Relaxed structures from a DFT study of Bi on Ir's site at the top of the slip by 1/6[11-2] on (111) in Ir (Fm-3m)

They can include metastable forms and reference structures, such as a clean host or a free molecule. Learned potentials proposed many of the starting structures, and made any amorphous part.

A guest at one site (BiIr119), relaxed in r2SCAN with the slip held:
120
Lattice="8.1569 -4.7094 0 0 9.4187 0 -0.571 1.2401 22.2693" pbc="T T T"
Ir 5.44 -1.571 1.069
Ir 1.36 0.785 1.069
Ir 4.078 0.785 1.07
Ir 6.799 0.784 1.069
Ir -0.002 3.14 1.072
Ir 2.718 3.14 1.071
Ir 5.439 3.14 1.071
Ir 1.36 5.496 1.07
Ir 4.078 5.496 1.068
Ir 6.797 5.494 1.068
Ir -0.002 7.849 1.067
Ir 2.719 7.848 1.073
Ir 4.077 -0.785 3.281
Ir 6.795 -0.784 3.29
Ir 0 1.571 3.281
Ir 2.719 1.57 3.289
Ir 5.437 1.572 3.28
Ir 1.36 3.924 3.281
Ir 4.079 3.924 3.28
Ir 6.8 3.925 3.288
Ir 0 6.279 3.283
Ir 2.719 6.277 3.291
Ir 5.438 6.279 3.282
Ir 1.361 8.633 3.28
Ir 6.799 -2.359 5.505
Ir 2.72 -0.002 5.502
Ir 5.451 -0.005 5.485
Ir 6.796 2.348 5.5
Ir 1.358 2.357 5.503
Ir 4.081 2.356 5.5
Ir 0.005 4.707 5.504
Ir 2.721 4.723 5.485
Ir 5.433 4.711 5.501
Ir 1.357 7.068 5.506
Ir 4.079 7.071 5.503
Ir -0.016 9.409 5.478
Ir 5.442 -1.57 7.715
Ir 1.327 0.767 7.664
Ir 4.106 0.77 7.679
Ir 6.804 0.782 7.712
Ir 0.008 3.136 7.729
Ir 5.43 3.135 7.726
Ir 2.72 3.173 7.679
Ir 1.362 5.498 7.715
Ir 4.079 5.5 7.712
Ir 6.791 5.49 7.712
Ir -0.006 7.845 7.712
Ir 2.72 7.858 7.73
Ir 4.104 -0.854 9.943
Ir 6.787 -0.78 9.934
Ir -0.065 1.576 9.928
Ir 5.507 1.577 9.935
Ir 6.804 3.927 9.925
Ir 1.31 3.98 9.94
Ir 4.119 3.98 9.935
Ir 0.005 6.279 9.931
Ir 2.719 6.267 9.934
Ir 5.438 6.284 9.931
Ir 1.333 8.577 9.93
Bi 2.724 1.572 10.013
Ir 4.868 -1.908 12.277
Ir 7.59 -1.896 12.268
Ir 0.774 0.448 12.271
Ir 6.226 0.46 12.272
Ir 4.86 2.805 12.279
Ir 7.584 2.81 12.265
Ir 0.782 5.169 12.277
Ir 3.511 5.164 12.271
Ir 6.225 5.163 12.265
Ir 2.151 7.522 12.268
Ir 3.546 0.407 12.354
Ir 2.127 2.866 12.351
Ir 7.585 -3.467 14.474
Ir 3.506 -1.13 14.508
Ir 6.223 -1.119 14.48
Ir 2.145 1.238 14.482
Ir 4.877 1.247 14.496
Ir 7.583 1.242 14.479
Ir 0.776 3.602 14.508
Ir 3.517 3.599 14.495
Ir 6.232 3.599 14.485
Ir 2.143 5.95 14.478
Ir 4.869 5.946 14.479
Ir 0.79 8.304 14.475
Ir 6.227 -2.686 16.694
Ir 2.146 -0.33 16.696
Ir 4.869 -0.331 16.698
Ir 7.585 -0.329 16.691
Ir 0.787 2.024 16.696
Ir 3.507 2.025 16.693
Ir 6.227 2.028 16.699
Ir 2.149 4.381 16.698
Ir 4.87 4.381 16.699
Ir 7.584 4.379 16.691
Ir 0.788 6.735 16.693
Ir 3.506 6.733 16.691
Ir 4.867 -1.901 18.91
Ir 7.583 -1.898 18.911
Ir 0.788 0.454 18.907
Ir 3.508 0.454 18.911
Ir 6.226 0.457 18.914
Ir 2.148 2.81 18.91
Ir 4.867 2.81 18.91
Ir 7.588 2.81 18.912
Ir 0.787 5.165 18.911
Ir 3.509 5.165 18.913
Ir 6.227 5.166 18.914
Ir 2.147 7.519 18.913
Ir 7.586 -3.469 21.125
Ir 3.508 -1.114 21.126
Ir 6.227 -1.115 21.124
Ir 2.147 1.241 21.123
Ir 4.865 1.242 21.127
Ir 7.587 1.241 21.126
Ir 0.79 3.595 21.124
Ir 3.506 3.592 21.124
Ir 6.226 3.595 21.126
Ir 2.148 5.949 21.124
Ir 4.867 5.95 21.126
Ir 0.79 8.304 21.126

A guest at one site (BiIr119), relaxed in r2SCAN with the slip held:
120
Lattice="8.1569 -4.7094 0 0 9.4187 0 -0.571 1.2401 22.2693" pbc="T T T"
Ir 5.435 -1.569 1.071
Ir 1.359 0.785 1.066
Ir 4.078 0.786 1.061
Ir 6.798 0.785 1.066
Ir 0 3.14 1.061
Ir 2.719 3.139 1.061
Ir 5.441 3.14 1.073
Ir 1.36 5.493 1.071
Ir 4.079 5.495 1.065
Ir 6.797 5.494 1.061
Ir 0.001 7.849 1.06
Ir 2.718 7.848 1.06
Ir 4.09 -0.791 3.264
Ir 6.802 -0.785 3.285
Ir -0.003 1.572 3.277
Ir 2.72 1.57 3.278
Ir 5.435 1.566 3.286
Ir 1.36 3.937 3.263
Ir 4.074 3.924 3.287
Ir 6.786 3.918 3.263
Ir -0.001 6.282 3.285
Ir 2.722 6.282 3.284
Ir 5.439 6.277 3.284
Ir 1.36 8.631 3.276
Ir 6.805 -2.357 5.513
Ir 2.748 -0.017 5.455
Ir 5.444 -0.005 5.5
Ir 6.793 2.35 5.5
Ir 1.36 2.392 5.455
Ir 4.072 2.35 5.514
Ir 0 4.714 5.504
Ir 2.718 4.717 5.5
Ir 5.432 4.708 5.499
Ir 1.361 7.071 5.513
Ir 4.083 7.062 5.504
Ir -0.032 9.399 5.451
Ir 5.439 -1.568 7.732
Ir 4.138 0.783 7.734
Ir 6.796 0.783 7.727
Ir 5.44 3.14 7.726
Ir -0.026 3.191 7.732
Ir 2.748 3.192 7.732
Ir 1.362 5.494 7.732
Ir 4.075 5.494 7.728
Ir 6.734 5.492 7.721
Ir -0.034 7.795 7.721
Ir 2.751 7.8 7.736
Bi 1.362 0.787 7.78
Ir 4.064 -0.773 9.946
Ir 5.455 1.571 9.942
Ir 1.364 3.907 9.944
Ir 4.089 3.939 9.943
Ir 6.804 3.929 9.926
Ir -0.008 6.266 9.938
Ir 5.424 6.28 9.938
Ir 6.793 -0.781 9.952
Ir -0.056 1.584 10.028
Ir 2.791 1.612 10.032
Ir 2.72 6.273 9.954
Ir 1.345 8.576 10.027
Ir 4.868 -1.897 12.27
Ir 7.583 -1.885 12.301
Ir 3.507 0.442 12.29
Ir 0.795 0.46 12.285
Ir 6.221 0.462 12.271
Ir 2.137 2.815 12.29
Ir 4.86 2.806 12.268
Ir 7.588 2.809 12.258
Ir 0.791 5.165 12.27
Ir 3.51 5.156 12.271
Ir 6.227 5.168 12.257
Ir 2.159 7.509 12.302
Ir 7.585 -3.471 14.479
Ir 3.51 -1.119 14.489
Ir 6.226 -1.113 14.476
Ir 2.149 1.24 14.483
Ir 4.867 1.24 14.476
Ir 7.586 1.242 14.469
Ir 0.786 3.6 14.487
Ir 3.508 3.595 14.477
Ir 6.227 3.596 14.47
Ir 2.15 5.949 14.476
Ir 4.869 5.948 14.47
Ir 0.785 8.303 14.478
Ir 6.225 -2.684 16.688
Ir 2.149 -0.331 16.69
Ir 4.867 -0.328 16.692
Ir 7.584 -0.327 16.69
Ir 0.788 2.025 16.689
Ir 3.51 2.026 16.688
Ir 6.227 2.025 16.685
Ir 2.148 4.379 16.69
Ir 4.868 4.38 16.687
Ir 7.584 4.378 16.685
Ir 0.788 6.734 16.69
Ir 3.508 6.731 16.69
Ir 4.867 -1.9 18.906
Ir 7.587 -1.9 18.903
Ir 0.787 0.456 18.902
Ir 3.506 0.456 18.906
Ir 6.227 0.457 18.907
Ir 2.147 2.808 18.904
Ir 4.867 2.81 18.906
Ir 7.586 2.81 18.906
Ir 0.789 5.165 18.904
Ir 3.508 5.164 18.906
Ir 6.226 5.164 18.904
Ir 2.148 7.519 18.906
Ir 7.586 -3.469 21.118
Ir 3.509 -1.115 21.119
Ir 6.226 -1.114 21.121
Ir 2.147 1.24 21.117
Ir 4.868 1.239 21.119
Ir 7.587 1.242 21.12
Ir 0.788 3.595 21.118
Ir 3.508 3.595 21.122
Ir 6.225 3.595 21.118
Ir 4.866 5.948 21.12
Ir 2.148 5.951 21.119
Ir 0.788 8.303 21.121

A guest at one site (BiIr119), relaxed in r2SCAN with the slip held:
120
Lattice="8.1569 -4.7094 0 0 9.4187 0 -0.571 1.2401 22.2693" pbc="T T T"
Ir 4.091 0.777 1.043
Ir 1.36 5.509 1.042
Ir 6.785 5.486 1.044
Ir 5.439 -1.573 1.066
Ir 1.36 0.782 1.056
Ir 6.802 0.785 1.066
Ir -0.003 3.142 1.056
Ir 2.722 3.141 1.057
Ir 5.436 3.136 1.065
Ir 4.074 5.494 1.067
Ir -0.002 7.852 1.066
Ir 2.721 7.853 1.066
Ir -0.036 1.549 3.226
Ir 2.753 1.55 3.227
Ir 1.36 3.967 3.227
Ir 4.084 -0.788 3.284
Ir 6.802 -0.789 3.291
Ir 5.443 1.568 3.285
Ir 4.074 3.921 3.292
Ir 6.792 3.921 3.284
Ir -0.001 6.286 3.284
Ir 2.72 6.284 3.285
Ir 5.432 6.277 3.284
Ir 1.359 8.639 3.291
Ir 6.738 -2.353 5.518
Ir 2.751 -0.051 5.518
Ir 5.438 -0.001 5.517
Bi 1.356 2.353 5.512
Ir 4.138 2.355 5.52
Ir 6.799 2.355 5.519
Ir 5.437 4.709 5.517
Ir -0.03 4.761 5.515
Ir 2.75 4.761 5.517
Ir 1.359 7.064 5.517
Ir 4.079 7.064 5.519
Ir -0.03 9.367 5.518
Ir 5.431 -1.565 7.745
Ir 4.074 0.787 7.738
Ir 6.792 0.788 7.745
Ir 5.445 3.143 7.745
Ir 1.358 5.49 7.737
Ir 4.084 5.498 7.745
Ir 6.802 5.497 7.738
Ir 0 7.841 7.746
Ir 2.719 7.843 7.746
Ir 1.359 0.746 7.804
Ir -0.031 3.156 7.804
Ir 2.751 3.159 7.801
Ir 4.072 -0.786 9.948
Ir 5.438 1.574 9.948
Ir 6.802 3.925 9.946
Ir -0.005 6.274 9.948
Ir 2.722 6.276 9.947
Ir 5.441 6.283 9.947
Ir 6.79 -0.772 9.973
Ir -0.01 1.565 9.962
Ir 2.724 1.567 9.96
Ir 1.358 3.929 9.96
Ir 4.084 3.929 9.97
Ir 1.368 8.621 9.973
Ir 4.867 -1.901 12.268
Ir 7.585 -1.897 12.278
Ir 0.79 0.454 12.277
Ir 3.509 0.456 12.274
Ir 6.224 0.453 12.267
Ir 2.146 2.809 12.271
Ir 4.869 2.812 12.274
Ir 7.585 2.81 12.268
Ir 0.791 5.165 12.275
Ir 3.509 5.164 12.274
Ir 6.227 5.166 12.265
Ir 2.144 7.519 12.267
Ir 7.584 -3.471 14.471
Ir 3.507 -1.115 14.468
Ir 6.224 -1.114 14.473
Ir 2.149 1.24 14.473
Ir 4.867 1.241 14.472
Ir 7.584 1.239 14.469
Ir 0.791 3.597 14.473
Ir 3.509 3.595 14.471
Ir 6.227 3.595 14.47
Ir 2.148 5.949 14.471
Ir 4.866 5.95 14.472
Ir 0.789 8.304 14.474
Ir 6.227 -2.684 16.683
Ir 2.148 -0.33 16.685
Ir 4.868 -0.33 16.685
Ir 7.588 -0.33 16.682
Ir 0.787 2.025 16.68
Ir 3.507 2.026 16.685
Ir 6.227 2.025 16.683
Ir 2.147 4.379 16.683
Ir 4.866 4.379 16.683
Ir 7.586 4.38 16.684
Ir 0.788 6.735 16.683
Ir 3.508 6.735 16.682
Ir 4.865 -1.901 18.899
Ir 7.586 -1.899 18.899
Ir 0.789 0.454 18.901
Ir 3.509 0.455 18.899
Ir 6.226 0.456 18.901
Ir 2.148 2.81 18.898
Ir 4.869 2.809 18.899
Ir 7.586 2.812 18.899
Ir 0.789 5.165 18.899
Ir 3.508 5.165 18.902
Ir 6.224 5.164 18.898
Ir 2.148 7.521 18.898
Ir 7.586 -3.47 21.109
Ir 3.507 -1.115 21.115
Ir 6.226 -1.114 21.111
Ir 2.148 1.24 21.109
Ir 4.866 1.241 21.121
Ir 7.586 1.24 21.11
Ir 0.788 3.595 21.116
Ir 3.508 3.596 21.11
Ir 6.226 3.594 21.116
Ir 2.148 5.949 21.11
Ir 4.869 5.95 21.12
Ir 0.789 8.304 21.121

A guest at one site (BiIr119), relaxed in r2SCAN with the slip held:
120
Lattice="8.1569 -4.7094 0 0 9.4187 0 -0.571 1.2401 22.2693" pbc="T T T"
Ir 1.325 0.764 1.008
Ir 4.112 0.765 1.007
Ir 2.719 3.181 1.007
Ir 5.444 -1.573 1.063
Ir 6.803 0.781 1.063
Ir 0.006 3.136 1.071
Ir 5.433 3.136 1.072
Ir 1.359 5.501 1.063
Ir 4.079 5.5 1.063
Ir 6.791 5.492 1.064
Ir -0.005 7.845 1.063
Ir 2.72 7.855 1.072
Ir 4.108 -0.837 3.297
Ir 6.797 -0.785 3.296
Ir -0.061 1.57 3.295
Bi 2.72 1.571 3.296
Ir 5.499 1.57 3.296
Ir 6.798 3.924 3.296
Ir 1.327 3.977 3.295
Ir 4.11 3.977 3.294
Ir 0 6.28 3.296
Ir 2.719 6.279 3.296
Ir 5.438 6.278 3.295
Ir 1.329 8.581 3.295
Ir 6.794 -2.352 5.53
Ir 5.432 0.003 5.523
Ir 6.802 2.357 5.53
Ir -0.006 4.713 5.528
Ir 2.719 4.703 5.52
Ir 5.442 4.713 5.53
Ir 1.358 7.06 5.529
Ir 4.079 7.057 5.528
Ir 0.005 9.422 5.522
Ir 2.72 -0.042 5.587
Ir 1.327 2.375 5.586
Ir 4.112 2.374 5.588
Ir 5.434 -1.57 7.743
Ir 6.795 0.789 7.744
Ir 1.358 5.491 7.743
Ir 4.079 5.49 7.743
Ir 6.799 5.497 7.744
Ir 0.004 7.848 7.744
Ir 1.36 0.785 7.753
Ir 4.081 0.782 7.755
Ir -0.016 3.147 7.766
Ir 2.718 3.143 7.755
Ir 5.455 3.15 7.767
Ir 2.717 7.833 7.767
Ir 6.797 -0.786 9.943
Ir 2.721 1.572 9.947
Ir 6.797 3.926 9.943
Ir 0.002 6.278 9.949
Ir 2.718 6.279 9.942
Ir 5.438 6.281 9.948
Ir 4.078 -0.787 9.954
Ir 0 1.566 9.954
Ir 5.439 1.571 9.953
Ir 1.358 3.925 9.953
Ir 4.079 3.925 9.955
Ir 1.357 8.635 9.955
Ir 4.868 -1.9 12.267
Ir 7.585 -1.898 12.268
Ir 0.787 0.455 12.267
Ir 3.507 0.454 12.266
Ir 6.228 0.456 12.266
Ir 2.146 2.808 12.266
Ir 4.868 2.81 12.266
Ir 7.585 2.81 12.264
Ir 0.788 5.167 12.267
Ir 3.509 5.165 12.265
Ir 6.226 5.164 12.266
Ir 2.149 7.519 12.27
Ir 7.585 -3.469 14.466
Ir 3.507 -1.115 14.468
Ir 6.228 -1.115 14.467
Ir 2.148 1.241 14.464
Ir 4.866 1.24 14.467
Ir 7.587 1.24 14.467
Ir 0.791 3.595 14.465
Ir 3.505 3.594 14.464
Ir 6.226 3.595 14.466
Ir 2.148 5.949 14.465
Ir 4.868 5.95 14.467
Ir 0.789 8.303 14.467
Ir 6.225 -2.685 16.678
Ir 2.148 -0.331 16.679
Ir 4.869 -0.329 16.677
Ir 7.585 -0.33 16.679
Ir 0.789 2.025 16.677
Ir 3.507 2.025 16.676
Ir 6.228 2.024 16.677
Ir 2.148 4.38 16.677
Ir 4.868 4.38 16.679
Ir 7.584 4.38 16.676
Ir 0.789 6.736 16.678
Ir 3.507 6.736 16.676
Ir 4.867 -1.9 18.895
Ir 7.585 -1.899 18.89
Ir 0.789 0.454 18.89
Ir 3.506 0.455 18.889
Ir 6.226 0.456 18.901
Ir 2.148 2.811 18.895
Ir 4.867 2.811 18.89
Ir 7.586 2.81 18.895
Ir 0.789 5.164 18.89
Ir 3.508 5.164 18.89
Ir 6.228 5.165 18.9
Ir 2.148 7.518 18.901
Ir 7.573 -3.477 21.091
Ir 3.509 -1.11 21.115
Ir 6.228 -1.119 21.115
Ir 2.149 1.238 21.105
Ir 4.88 1.233 21.091
Ir 7.59 1.24 21.116
Ir 0.786 3.597 21.105
Ir 3.51 3.596 21.106
Ir 6.224 3.591 21.114
Ir 4.863 5.949 21.116
Ir 2.149 5.964 21.091
Ir 0.786 8.308 21.116

A guest at one site (BiIr119), relaxed in r2SCAN with the slip held:
120
Lattice="8.1569 -4.7094 0 0 9.4187 0 -0.571 1.2401 22.2693" pbc="T T T"
Ir 5.438 -1.57 1.075
Ir 8.126 -1.517 1.074
Bi 1.36 0.785 1.076
Ir 4.139 0.784 1.076
Ir 6.798 0.784 1.075
Ir 5.438 3.14 1.076
Ir 8.127 3.088 1.077
Ir 2.749 3.192 1.075
Ir 1.36 5.494 1.075
Ir 4.077 5.494 1.075
Ir 6.737 5.495 1.076
Ir 2.75 7.796 1.077
Ir 4.073 -0.782 3.3
Ir 6.791 -0.781 3.307
Ir 5.444 1.572 3.308
Ir 1.359 3.918 3.299
Ir 4.084 3.928 3.308
Ir 6.802 3.928 3.299
Ir -0.001 6.274 3.307
Ir 2.721 6.272 3.308
Ir 5.432 6.283 3.307
Ir -0.034 1.588 3.364
Ir 2.755 1.591 3.364
Ir 1.359 8.592 3.364
Ir 6.784 -2.347 5.55
Ir 2.722 -0.002 5.537
Ir 5.436 0.003 5.527
Ir 1.36 2.357 5.536
Ir 6.802 2.354 5.527
Ir -0.002 4.706 5.526
Ir 2.721 4.706 5.526
Ir 5.441 4.713 5.527
Ir 4.074 7.064 5.527
Ir -0.003 9.418 5.536
Ir 4.091 2.362 5.551
Ir 1.359 7.049 5.55
Ir 5.439 -1.57 7.739
Ir 1.36 0.785 7.743
Ir 4.079 0.784 7.749
Ir 6.797 0.785 7.744
Ir 0.001 3.14 7.748
Ir 2.719 3.14 7.749
Ir 5.436 3.139 7.738
Ir 1.36 5.495 7.738
Ir 4.078 5.494 7.743
Ir 6.798 5.494 7.749
Ir -0.001 7.849 7.749
Ir 2.72 7.849 7.749
Ir 4.076 -0.788 9.944
Ir 6.795 -0.785 9.945
Ir 0.002 1.57 9.944
Ir 2.72 1.571 9.943
Ir 5.439 1.572 9.945
Ir 1.356 3.924 9.943
Ir 4.081 3.924 9.946
Ir 6.798 3.926 9.943
Ir 0.002 6.277 9.946
Ir 2.719 6.277 9.944
Ir 5.436 6.281 9.945
Ir 1.359 8.635 9.944
Ir 4.868 -1.9 12.261
Ir 7.587 -1.901 12.26
Ir 0.786 0.455 12.258
Ir 3.507 0.458 12.263
Ir 6.227 0.456 12.261
Ir 2.15 2.808 12.262
Ir 4.866 2.81 12.263
Ir 7.586 2.809 12.262
Ir 0.788 5.165 12.261
Ir 3.506 5.164 12.26
Ir 6.226 5.165 12.26
Ir 2.149 7.521 12.261
Ir 7.586 -3.469 14.459
Ir 3.509 -1.115 14.46
Ir 6.225 -1.114 14.462
Ir 2.148 1.241 14.46
Ir 4.869 1.239 14.46
Ir 7.587 1.242 14.461
Ir 0.789 3.594 14.46
Ir 3.51 3.596 14.464
Ir 6.225 3.595 14.459
Ir 4.865 5.949 14.46
Ir 2.147 5.951 14.459
Ir 0.788 8.303 14.462
Ir 6.226 -2.684 16.668
Ir 2.147 -0.33 16.668
Ir 4.866 -0.329 16.679
Ir 7.586 -0.33 16.668
Ir 0.788 2.025 16.674
Ir 3.508 2.026 16.668
Ir 6.226 2.025 16.674
Ir 2.148 4.38 16.668
Ir 4.868 4.381 16.679
Ir 7.586 4.379 16.668
Ir 0.789 6.733 16.68
Ir 3.507 6.734 16.673
Ir 4.869 -1.903 18.895
Ir 7.582 -1.898 18.885
Ir 3.521 0.447 18.872
Ir 0.788 0.453 18.885
Ir 6.231 0.455 18.896
Ir 2.151 2.811 18.886
Ir 4.865 2.806 18.895
Ir 7.584 2.814 18.896
Ir 0.788 5.18 18.872
Ir 3.503 5.164 18.896
Ir 6.214 5.157 18.871
Ir 2.151 7.523 18.896
Ir 7.551 -3.489 21.057
Ir 3.514 -1.119 21.113
Ir 6.232 -1.118 21.121
Ir 2.181 1.222 21.056
Ir 4.872 1.237 21.112
Ir 7.585 1.247 21.112
Ir 0.789 3.636 21.056
Ir 3.503 3.591 21.121
Ir 6.221 3.591 21.112
Ir 4.86 5.947 21.113
Ir 2.149 5.955 21.113
Ir 0.789 8.311 21.121
